Relaxed surfaces of Ba8Hf6O19 (P4/mmm)

Miller indices refer to the conventional cell with roughly a = 4.2 Å, c = 30.5 Å. A slab's termination, or an adsorbate's site, needn't be the most stable one. Unless it was free, the lattice is the bulk crystal's, which may come from another functional.

A (001) slab (8 Ba, 6 Hf and 19 O atoms), relaxed in r2SCAN with the first 24 atoms held:
33
Lattice="4.1827 0 0 0 4.1827 0 0 0 43.5915" pbc="T T F"
Ba 2.091 2.091 12.108
Hf 0 0 14.169
O 2.091 0 14.173
O 0 2.091 14.173
O 0 0 16.261
Ba 2.091 2.091 16.264
Hf 0 0 18.347
O 2.091 0 18.348
O 0 2.091 18.348
O 0 0 20.435
Ba 2.091 2.091 20.435
Hf 0 0 22.523
O 2.091 0 22.522
O 0 2.091 22.522
O 0 0 24.609
Ba 2.091 2.091 24.606
Hf 0 0 26.701
O 2.091 0 26.697
O 0 2.091 26.697
O 0 0 28.784
Ba 2.091 2.091 28.762
Hf 0 0 30.903
O 2.091 0 30.874
O 0 2.091 30.874
O 0 0 7.926
Ba 2.091 2.091 8.038
Hf 0 0 9.953
O 2.091 0 9.985
O 0 2.091 9.985
O 0 0 12.093
Ba 2.091 2.091 32.809
O 0 0 32.985
Ba 0 0 35.591

A (100) slab (24 Ba, 18 Hf and 57 O atoms), relaxed in r2SCAN with the first 33 atoms held:
99
Lattice="4.1827 0 0 0 30.513 0 0 0 26.2566" pbc="T T F"
O 0 0 12.083
Hf 0 2.088 12.083
O 2.091 2.087 12.083
O 0 4.174 12.083
Hf 0 6.266 12.083
O 2.091 6.262 12.083
O 0 8.349 12.083
O 2.091 10.439 12.083
Hf 0 10.467 12.083
O 0 12.535 12.083
Ba 0 15.256 12.083
O 0 17.978 12.083
Hf 0 20.045 12.083
O 2.091 20.074 12.083
O 0 22.164 12.083
Hf 0 24.247 12.083
O 2.091 24.251 12.083
O 0 26.339 12.083
Hf 0 28.425 12.083
O 2.091 28.426 12.083
Ba 2.091 0 14.174
O 0 2.087 14.174
Ba 2.091 4.171 14.174
O 0 6.262 14.174
Ba 2.091 8.327 14.174
O 0 10.439 14.174
Ba 2.091 12.381 14.174
Ba 2.091 18.132 14.174
O 0 20.074 14.174
Ba 2.091 22.186 14.174
O 0 24.251 14.174
Ba 2.091 26.342 14.174
O 0 28.426 14.174
Ba 0 15.256 7.564
O 0 0 7.961
Hf 0 2.091 8.012
O 2.091 2.087 7.964
O 0 4.176 7.96
Hf 0 6.277 8.011
O 2.091 6.264 7.967
O 0 8.354 7.963
Hf 0 10.483 8.02
O 2.091 10.466 7.957
Hf 0 20.03 8.02
O 2.091 20.047 7.957
O 0 22.159 7.963
Hf 0 24.236 8.011
O 2.091 24.249 7.967
O 0 26.337 7.96
Hf 0 28.422 8.012
O 2.091 28.426 7.964
O 0 12.538 8.135
O 0 17.975 8.135
Ba 2.091 0 9.885
Ba 2.091 4.18 9.884
Ba 2.091 8.349 9.888
Ba 2.091 12.442 9.86
Ba 2.091 18.07 9.86
Ba 2.091 22.163 9.888
Ba 2.091 26.333 9.884
O 0 2.088 9.976
O 0 6.261 9.977
O 0 10.398 9.988
O 0 20.115 9.988
O 0 24.252 9.977
O 0 28.425 9.976
O 0 0 16.295
Hf 0 2.083 16.306
O 2.091 2.084 16.294
O 0 4.171 16.292
Hf 0 6.251 16.298
O 2.091 6.253 16.288
O 0 8.347 16.293
O 2.091 10.422 16.293
Hf 0 10.459 16.3
O 0 12.546 16.327
O 0 17.967 16.327
Hf 0 20.054 16.3
O 2.091 20.091 16.293
O 0 22.166 16.293
Hf 0 24.262 16.298
O 2.091 24.26 16.288
O 0 26.342 16.292
Hf 0 28.43 16.306
O 2.091 28.429 16.294
Ba 0 15.256 16.388
Ba 2.091 0 18.242
Ba 2.091 4.13 18.241
Ba 2.091 8.228 18.233
Ba 2.091 22.285 18.233
Ba 2.091 26.383 18.241
O 0 2.098 18.341
O 0 6.286 18.336
O 0 24.227 18.336
O 0 28.415 18.341
O 0 10.459 18.356
Ba 2.091 12.174 18.39
Ba 2.091 18.339 18.39
O 0 20.054 18.356

A (001) slab (16 Ba, 12 Hf and 38 O atoms), relaxed in r2SCAN:
66
Lattice="4.1827 0 0 0 8.3653 0 0 0 46.313" pbc="T T F"
Ba 0 0 8.031
O 0 0 10.531
Ba 2.091 2.221 10.744
O 0 4.183 10.718
Ba 2.091 6.145 10.744
Hf 0 0 12.64
O 2.091 0 12.634
O 0 2.083 12.707
Hf 0 4.183 12.73
O 0 6.282 12.707
O 2.091 4.183 12.776
O 0 0 14.773
Ba 2.091 2.081 14.825
O 0 4.183 14.84
Ba 2.091 6.284 14.825
Hf 0 0 16.876
O 2.091 0 16.869
O 0 2.088 16.893
Hf 0 4.183 16.904
O 2.091 4.183 16.917
O 0 6.277 16.893
O 0 0 18.969
Ba 2.091 2.091 18.984
O 0 4.183 18.994
Ba 2.091 6.274 18.984
Hf 0 0 21.062
O 2.091 0 21.058
O 0 2.091 21.069
Hf 0 4.183 21.074
O 2.091 4.183 21.079
O 0 6.275 21.069
O 0 0 23.149
Ba 2.091 2.091 23.156
O 0 4.183 23.164
Ba 2.091 6.274 23.156
Hf 0 0 25.238
O 2.091 0 25.234
O 0 2.092 25.244
O 0 6.273 25.244
Hf 0 4.183 25.251
O 2.091 4.183 25.255
O 0 0 27.319
Ba 2.091 2.092 27.329
O 0 4.183 27.344
Ba 2.091 6.274 27.329
Hf 0 0 29.409
O 2.091 0 29.396
O 0 2.094 29.42
Hf 0 4.183 29.437
O 2.091 4.183 29.444
O 0 6.271 29.42
O 0 0 31.473
Ba 2.091 2.101 31.488
O 0 4.183 31.54
Ba 2.091 6.264 31.488
O 2.091 0 33.537
Hf 0 0 33.583
O 0 2.1 33.606
O 0 6.266 33.606
Hf 0 4.183 33.673
O 2.091 4.183 33.679
O 0 0 35.595
Ba 2.091 1.962 35.569
Ba 2.091 6.403 35.569
O 0 4.183 35.782
Ba 0 4.183 38.282

A (201) slab (40 Ba, 30 Hf and 95 O atoms), relaxed in r2SCAN with the first 61 atoms held:
165
Lattice="4.1827 0 0 0 61.1691 0 0 0 26.0461" pbc="T T F"
Hf 0 1.797 11.172
O 2.091 1.796 11.172
O 0 32.381 11.172
O 0 3.879 11.315
Ba 2.091 34.46 11.315
Hf 0 5.965 11.458
O 2.091 5.961 11.458
O 0 36.546 11.458
O 0 8.043 11.601
Ba 2.091 38.606 11.599
O 2.091 10.128 11.743
Hf 0 10.157 11.745
O 0 40.713 11.743
O 0 12.22 11.887
Ba 2.091 42.65 11.876
Ba 0 14.935 12.073
O 0 17.65 12.259
Ba 2.091 48.388 12.269
Hf 0 19.713 12.4
O 2.091 19.741 12.402
O 0 50.326 12.402
O 0 21.826 12.545
Ba 2.091 52.432 12.547
Hf 0 23.905 12.688
O 2.091 23.908 12.688
O 0 54.493 12.688
O 0 25.991 12.831
Ba 2.091 56.579 12.831
Hf 0 28.073 12.973
O 2.091 28.073 12.973
O 0 58.658 12.973
O 0 30.156 13.116
Ba 2.091 60.74 13.116
O 0 1.653 13.259
Hf 0 32.238 13.259
O 2.091 32.238 13.259
Ba 2.091 3.732 13.401
O 0 34.32 13.402
O 0 5.818 13.544
Hf 0 36.407 13.545
O 2.091 36.403 13.544
Ba 2.091 7.879 13.685
O 0 38.485 13.687
O 0 9.985 13.83
Hf 0 40.599 13.832
O 2.091 40.57 13.83
Ba 2.091 11.923 13.963
O 0 42.661 13.973
Ba 0 45.376 14.159
O 0 48.091 14.345
Ba 2.091 17.661 14.356
O 0 19.598 14.489
Hf 0 50.154 14.487
O 2.091 50.183 14.489
Ba 2.091 21.705 14.633
O 0 52.268 14.632
O 0 23.765 14.774
Hf 0 54.346 14.774
O 2.091 54.35 14.774
Ba 2.091 25.851 14.917
O 0 56.432 14.917
Ba 0 16.071 6.994
O 0 18.052 8.23
Ba 2.091 48.903 8.164
O 0 50.725 8.237
O 2.091 20.077 8.324
Hf 0 20.133 8.363
O 0 22.167 8.417
Ba 2.091 52.811 8.498
O 0 54.798 8.534
O 2.091 24.216 8.61
Hf 0 24.255 8.642
O 0 26.295 8.713
Ba 2.091 56.908 8.784
O 0 58.944 8.82
Hf 0 28.398 8.922
O 2.091 28.36 8.878
O 0 30.443 9.011
O 0 1.934 9.125
Ba 2.091 61.051 9.078
Hf 0 32.547 9.216
O 2.091 32.511 9.174
O 0 34.595 9.303
Ba 2.091 3.995 9.372
O 0 6.112 9.415
Hf 0 36.68 9.505
O 2.091 36.67 9.46
Ba 0 45.209 9.461
Ba 2.091 8.081 9.647
O 0 38.754 9.594
O 0 10.266 9.687
Ba 2.091 11.999 9.724
O 2.091 40.855 9.736
Hf 0 40.82 9.79
O 0 42.897 9.988
O 0 48.462 10.023
Ba 2.091 17.961 10.073
O 0 19.953 10.322
Hf 0 50.491 10.276
O 2.091 50.55 10.324
Ba 2.091 22.053 10.41
O 0 52.598 10.468
O 0 24.065 10.601
Hf 0 54.667 10.564
O 2.091 54.682 10.59
Ba 2.091 26.192 10.672
O 0 56.741 10.742
O 0 28.214 10.879
Hf 0 58.818 10.853
O 2.091 58.821 10.873
Ba 2.091 30.333 10.968
O 0 60.89 11.033
O 0 27.894 15.038
Hf 0 58.51 15.089
O 2.091 58.51 15.077
O 0 60.588 15.218
Ba 2.091 30 15.288
O 0 32.054 15.335
Hf 0 1.494 15.388
O 2.091 1.49 15.362
O 0 3.57 15.491
O 2.091 5.63 15.643
Ba 2.091 34.154 15.578
O 0 36.19 15.614
Hf 0 5.648 15.665
O 0 7.715 15.769
Ba 2.091 38.309 15.832
O 2.091 9.765 15.912
O 0 40.241 15.881
Hf 0 9.827 15.953
O 0 11.858 16.207
O 0 17.406 16.2
Hf 0 19.479 16.45
O 2.091 19.438 16.49
Ba 2.091 42.46 16.476
Ba 2.091 48.352 16.495
O 0 50.019 16.547
O 0 21.533 16.615
Ba 2.091 52.257 16.594
Ba 0 15.065 16.741
Hf 0 23.634 16.733
O 2.091 23.598 16.756
O 0 54.186 16.818
O 0 25.678 16.93
Ba 2.091 56.318 16.873
O 2.091 27.746 17.025
Hf 0 27.769 17.005
O 0 58.361 17.124
O 0 29.814 17.209
Ba 2.091 60.445 17.166
Hf 0 31.926 17.304
O 2.091 31.88 17.334
O 0 1.365 17.417
Ba 2.091 3.419 17.452
O 0 33.947 17.512
O 2.091 36.003 17.604
Hf 0 36.069 17.586
O 0 5.508 17.697
Ba 2.091 7.507 17.734
O 0 38.059 17.814
O 2.091 40.148 17.91
Hf 0 40.189 17.863
O 0 42.154 17.867
O 0 9.592 17.995
Ba 2.091 11.402 18.082

A (101) slab (24 Ba, 18 Hf and 57 O atoms), relaxed in r2SCAN with the first 43 atoms held:
99
Lattice="4.1827 0 0 0 30.7983 0 0 0 29.5435" pbc="T T F"
O 0 3 12.22
O 0 19.036 12.308
Hf 0 5.072 12.504
O 2.091 5.068 12.504
Ba 2.091 21.128 12.594
O 0 7.135 12.787
O 0 23.174 12.875
Hf 0 9.234 13.075
O 2.091 9.206 13.071
Ba 2.091 25.246 13.159
O 0 11.283 13.356
O 0 27.31 13.442
Ba 0 13.979 13.725
Ba 2.091 29.378 13.725
O 0 0.648 14.009
O 0 16.675 14.095
Ba 2.091 2.712 14.292
Hf 0 18.724 14.376
O 2.091 18.752 14.38
O 0 4.784 14.576
O 0 20.823 14.663
Ba 2.091 6.83 14.856
Hf 0 22.887 14.946
O 2.091 22.89 14.947
O 0 8.922 15.143
O 0 24.958 15.23
Ba 2.091 10.846 15.407
Hf 0 27.026 15.514
O 2.091 27.026 15.514
O 0 29.094 15.797
Hf 0 0.364 16.081
O 2.091 0.364 16.081
Ba 2.091 16.544 16.188
O 0 2.432 16.364
O 0 18.468 16.452
Hf 0 4.504 16.648
O 2.091 4.5 16.648
Ba 2.091 20.56 16.738
O 0 6.567 16.931
O 0 22.606 17.019
O 2.091 8.638 17.215
Hf 0 8.666 17.219
Ba 2.091 24.678 17.303
Ba 2.091 18.356 7.489
O 0 19.658 8.146
Ba 2.091 21.903 8.585
O 0 23.728 8.76
Ba 0 15.03 9.078
Ba 2.091 25.898 9.147
O 0 27.842 9.31
Ba 2.091 29.987 9.715
O 0 1.209 9.883
O 0 17.262 10.021
Hf 0 19.332 10.178
O 2.091 19.382 10.157
Ba 2.091 3.281 10.289
O 0 5.343 10.469
O 0 21.413 10.519
Hf 0 23.497 10.788
O 2.091 23.494 10.795
Ba 2.091 7.314 10.863
O 0 9.475 11.02
O 0 25.544 11.081
Ba 2.091 11.192 11.232
Hf 0 27.622 11.339
O 2.091 27.608 11.343
O 0 29.673 11.623
Hf 0 0.948 11.909
O 2.091 0.934 11.907
Ba 2.091 17.166 12.017
O 0 10.76 17.428
O 0 26.703 17.573
O 0 16.122 17.942
Ba 2.091 28.784 17.981
Ba 0 13.604 18.127
O 0 0.041 18.155
O 2.091 18.139 18.445
Hf 0 18.169 18.391
Ba 2.091 2.113 18.538
O 0 4.152 18.712
O 0 20.235 18.687
Hf 0 22.321 18.961
O 2.091 22.296 18.979
Ba 2.091 6.232 19.074
O 0 8.187 19.241
O 0 24.361 19.296
Hf 0 26.436 19.525
O 2.091 26.423 19.545
Ba 2.091 10.28 19.86
O 0 28.477 19.862
O 2.091 30.535 20.141
Hf 0 30.576 20.108
O 0 1.793 20.443
O 2.091 3.844 20.691
Hf 0 3.9 20.668
O 0 5.891 21.003
Hf 0 8.013 21.219
O 2.091 7.972 21.262
O 0 9.984 21.272

A (201) slab (40 Ba, 30 Hf and 95 O atoms), relaxed in r2SCAN with the first 67 atoms held:
165
Lattice="4.1827 0 0 0 61.1691 0 0 0 27.9359" pbc="T T F"
Ba 0 14.935 11.887
O 0 17.65 12.073
Ba 2.091 48.388 12.083
Hf 0 19.713 12.214
O 2.091 19.741 12.216
O 0 50.326 12.216
O 0 21.826 12.359
Ba 2.091 52.432 12.361
Hf 0 23.905 12.502
O 2.091 23.908 12.502
O 0 54.493 12.502
O 0 25.991 12.645
Ba 2.091 56.579 12.645
Hf 0 28.073 12.787
O 2.091 28.073 12.787
O 0 58.658 12.787
O 0 30.156 12.93
Ba 2.091 60.74 12.93
O 0 1.653 13.073
Hf 0 32.238 13.073
O 2.091 32.238 13.073
Ba 2.091 3.732 13.215
O 0 34.32 13.215
O 0 5.818 13.358
Hf 0 36.407 13.358
O 2.091 36.403 13.358
Ba 2.091 7.879 13.499
O 0 38.485 13.501
O 0 9.985 13.644
Hf 0 40.599 13.646
O 2.091 40.57 13.644
Ba 2.091 11.923 13.777
O 0 42.661 13.787
Ba 0 45.376 13.973
Ba 2.091 17.661 14.17
O 0 48.091 14.159
O 0 19.598 14.303
Hf 0 50.154 14.301
O 2.091 50.183 14.303
Ba 2.091 21.705 14.447
O 0 52.268 14.446
O 0 23.765 14.588
Hf 0 54.346 14.588
O 2.091 54.35 14.588
Ba 2.091 25.851 14.731
O 0 56.432 14.731
O 0 27.93 14.874
Hf 0 58.514 14.874
O 2.091 58.515 14.874
Ba 2.091 30.013 15.016
O 0 60.597 15.016
Hf 0 1.511 15.159
O 2.091 1.51 15.159
O 0 32.095 15.159
O 0 3.593 15.302
Ba 2.091 34.174 15.302
Hf 0 5.679 15.445
O 2.091 5.675 15.445
O 0 36.26 15.445
O 0 7.757 15.587
Ba 2.091 38.32 15.586
O 2.091 9.842 15.73
Hf 0 9.871 15.732
O 0 40.427 15.73
O 0 11.934 15.874
Ba 2.091 42.364 15.863
Ba 0 14.649 16.06
O 2.091 20.149 8.131
O 0 18.145 8.22
Hf 0 20.119 8.174
O 0 22.238 8.234
O 2.091 24.293 8.431
Hf 0 24.245 8.45
O 0 26.354 8.526
Hf 0 28.387 8.731
O 2.091 28.42 8.701
O 0 30.488 8.816
Hf 0 32.543 9.015
O 2.091 32.56 8.979
O 0 34.635 9.103
Hf 0 36.711 9.301
O 2.091 36.712 9.261
O 0 38.792 9.396
O 2.091 40.896 9.529
Ba 0 45.813 9.523
Ba 2.091 17.921 9.627
Hf 0 40.903 9.598
O 0 42.944 9.875
O 0 20.067 10.16
Ba 2.091 22.023 10.198
O 0 48.345 10.25
O 2.091 50.435 10.209
Hf 0 50.415 10.256
O 0 24.115 10.42
O 0 52.537 10.391
Ba 2.091 26.168 10.456
Hf 0 54.615 10.545
O 2.091 54.624 10.525
O 0 28.254 10.697
Ba 2.091 30.324 10.737
O 0 56.71 10.662
Hf 0 58.79 10.831
O 2.091 58.794 10.813
O 0 60.878 10.947
O 0 32.405 10.978
Ba 2.091 34.487 11.02
Hf 0 1.793 11.117
O 2.091 1.792 11.099
O 0 3.878 11.236
O 0 36.559 11.263
Ba 2.091 38.642 11.31
Hf 0 5.972 11.403
O 2.091 5.964 11.382
O 0 8.051 11.549
Ba 2.091 42.731 11.548
O 2.091 10.168 11.63
O 0 40.676 11.557
Hf 0 10.183 11.693
O 0 12.221 12.042
O 0 17.334 16.289
Ba 2.091 48.309 16.264
O 0 50.069 16.348
Hf 0 19.428 16.409
O 2.091 19.459 16.424
Ba 2.091 52.212 16.38
O 0 21.53 16.573
O 0 54.211 16.619
Hf 0 23.626 16.7
O 2.091 23.62 16.703
Ba 2.091 56.313 16.661
O 0 25.7 16.849
O 0 58.38 16.905
Ba 2.091 60.454 16.945
Hf 0 27.783 16.993
O 2.091 27.779 16.991
O 0 29.86 17.132
O 0 1.387 17.192
Ba 2.091 3.423 17.23
Hf 0 31.935 17.277
O 2.091 31.935 17.275
O 0 34.016 17.404
O 0 5.562 17.479
Ba 2.091 7.525 17.509
Hf 0 36.087 17.544
O 2.091 36.079 17.548
O 0 38.176 17.681
O 0 9.727 17.785
Ba 2.091 11.458 17.911
O 2.091 40.238 17.886
Hf 0 40.28 17.851
O 0 42.36 17.948
Ba 2.091 17.553 18.352
O 0 19.263 18.469
Ba 2.091 21.513 18.486
O 0 23.458 18.741
Ba 0 44.685 18.674
Ba 2.091 25.598 18.776
O 0 27.638 19.031
Ba 2.091 29.719 19.061
O 0 31.818 19.316
Ba 2.091 33.828 19.345
O 0 35.976 19.587
Ba 2.091 37.842 19.633
O 0 40.08 19.911
Ba 2.091 41.484 20.387

A (101) slab (24 Ba, 18 Hf and 57 O atoms), relaxed in r2SCAN with the first 35 atoms held:
99
Lattice="4.1827 0 0 0 30.7983 0 0 0 28.2317" pbc="T T F"
Ba 0 14.547 12.044
Ba 2.091 29.946 12.044
O 0 1.216 12.327
O 0 17.243 12.413
Ba 2.091 3.28 12.61
Hf 0 19.292 12.694
O 2.091 19.32 12.698
O 0 5.352 12.894
O 0 21.391 12.982
Ba 2.091 7.398 13.175
Hf 0 23.455 13.265
O 2.091 23.459 13.265
O 0 9.49 13.462
O 0 25.526 13.549
Ba 2.091 11.414 13.725
Hf 0 27.594 13.832
O 2.091 27.594 13.832
O 0 29.662 14.116
Hf 0 0.932 14.399
O 2.091 0.932 14.399
Ba 2.091 17.112 14.506
O 0 3 14.683
O 0 19.036 14.77
Hf 0 5.072 14.967
O 2.091 5.068 14.966
Ba 2.091 21.128 15.057
O 0 7.135 15.25
O 0 23.174 15.337
Hf 0 9.234 15.537
O 2.091 9.206 15.534
Ba 2.091 25.246 15.621
O 0 11.283 15.818
O 0 27.31 15.904
Ba 0 13.979 16.188
Ba 2.091 29.378 16.188
Ba 0 16.007 7.062
O 0 2.13 8.303
O 0 17.89 8.412
Ba 2.091 3.565 8.48
O 2.091 19.899 8.639
Hf 0 19.966 8.684
O 0 6.084 8.811
O 0 21.976 8.87
Ba 2.091 7.73 9.13
O 2.091 23.995 9.209
Hf 0 24.053 9.239
O 0 10.238 9.368
O 0 26.056 9.455
Ba 2.091 11.784 9.583
O 2.091 28.081 9.791
Hf 0 28.154 9.82
Hf 0 1.416 10.122
O 0 30.128 10.082
Ba 2.091 17.7 10.25
O 2.091 1.554 10.349
O 0 3.573 10.629
O 0 19.656 10.628
Hf 0 5.561 10.77
O 2.091 5.715 10.85
Ba 2.091 21.755 10.85
O 0 7.767 11.119
O 0 23.726 11.185
Hf 0 9.778 11.369
O 2.091 9.863 11.404
Ba 2.091 25.853 11.385
O 0 11.976 11.752
O 0 27.817 11.769
O 0 0.518 16.546
O 0 16.669 16.562
Ba 2.091 2.805 16.762
Hf 0 18.722 16.863
O 2.091 18.767 16.872
O 0 4.7 17.048
O 0 20.813 17.143
Ba 2.091 6.869 17.35
Hf 0 22.885 17.432
O 2.091 22.873 17.431
O 0 8.736 17.578
O 0 24.941 17.684
Hf 0 26.996 18.004
O 2.091 26.998 17.985
Ba 2.091 10.933 18.274
Hf 0 0.429 18.49
O 0 29.037 18.532
O 2.091 0.123 18.747
Ba 2.091 16.752 18.7
O 0 2.353 18.78
O 0 18.434 18.9
O 2.091 4.375 19.01
Hf 0 4.514 19.004
Ba 2.091 20.655 19.079
O 0 6.447 19.363
Hf 0 8.59 19.548
O 0 22.576 19.451
O 2.091 8.526 19.594
O 0 10.542 19.66
Ba 2.091 24.659 19.665
O 0 26.601 20.007
Ba 2.091 28.573 20.2

A (102) slab (24 Ba, 18 Hf and 57 O atoms), relaxed in r2SCAN with the first 65 atoms held:
99
Lattice="4.1827 0 0 0 31.6389 0 0 0 32.4723" pbc="T T F"
Ba 2.091 1.258 12.276
O 0 17.701 12.447
Hf 0 26.308 12.638
O 2.091 26.308 12.639
O 0 3.274 12.829
Ba 2.091 19.737 13.006
Ba 0 12.502 13.19
O 0 28.321 13.19
Ba 2.091 5.266 13.375
O 0 21.729 13.552
Hf 0 30.335 13.742
O 2.091 30.334 13.742
O 0 7.303 13.934
O 0 15.126 13.91
Ba 2.091 23.746 14.104
O 0 0.708 14.294
Ba 2.091 9.175 14.447
Hf 0 17.12 14.457
O 2.091 17.148 14.464
O 0 25.755 14.655
Hf 0 2.725 14.847
O 2.091 2.721 14.846
O 0 19.164 15.017
Ba 2.091 27.768 15.207
O 0 4.734 15.398
Hf 0 21.173 15.568
O 2.091 21.176 15.569
O 0 29.781 15.759
O 2.091 6.75 15.95
Hf 0 6.777 15.958
Ba 2.091 14.722 15.968
O 0 23.189 16.12
Ba 2.091 0.152 16.31
O 0 8.771 16.505
O 0 16.595 16.481
Hf 0 25.202 16.672
O 2.091 25.203 16.672
O 0 2.168 16.863
Ba 2.091 18.631 17.039
Ba 0 11.396 17.224
O 0 27.215 17.224
Ba 2.091 4.16 17.409
O 0 20.623 17.585
Hf 0 29.229 17.776
O 2.091 29.228 17.776
O 0 14.02 17.944
O 0 6.197 17.967
Ba 2.091 22.64 18.138
O 0 31.241 18.328
Ba 2.091 8.07 18.481
Hf 0 16.014 18.49
O 2.091 16.042 18.498
O 0 24.65 18.689
Hf 0 1.619 18.881
O 2.091 1.615 18.88
O 0 18.058 19.051
Ba 2.091 26.662 19.241
O 0 3.628 19.432
Hf 0 20.067 19.601
O 2.091 20.071 19.602
O 0 28.675 19.793
O 2.091 5.644 19.984
Hf 0 5.671 19.992
O 0 22.084 20.154
Ba 2.091 30.685 20.344
Ba 2.091 17.034 8.106
O 0 18.848 8.427
Ba 2.091 20.949 9.099
O 0 22.827 9.53
O 0 16.357 9.826
Ba 2.091 24.903 10.215
Hf 0 18.322 10.394
O 2.091 18.338 10.449
O 0 26.814 10.651
O 0 20.319 10.987
Ba 2.091 28.87 11.335
Hf 0 22.327 11.509
O 2.091 22.325 11.518
O 0 30.868 11.745
Ba 2.091 15.891 11.869
O 0 24.307 12.098
O 0 7.766 20.445
Hf 0 24.123 20.585
O 2.091 24.12 20.572
O 0 1 20.865
O 0 26.103 21.184
Ba 0 10.02 21.284
Ba 2.091 2.998 21.509
Hf 0 28.124 21.679
O 2.091 28.111 21.68
O 0 4.974 21.957
O 0 30.086 22.304
Hf 0 0.458 22.765
O 2.091 0.458 22.762
Ba 2.091 6.911 23.055
O 0 2.41 23.378
Hf 0 4.432 23.876
O 2.091 4.417 23.918
O 0 6.373 24.317
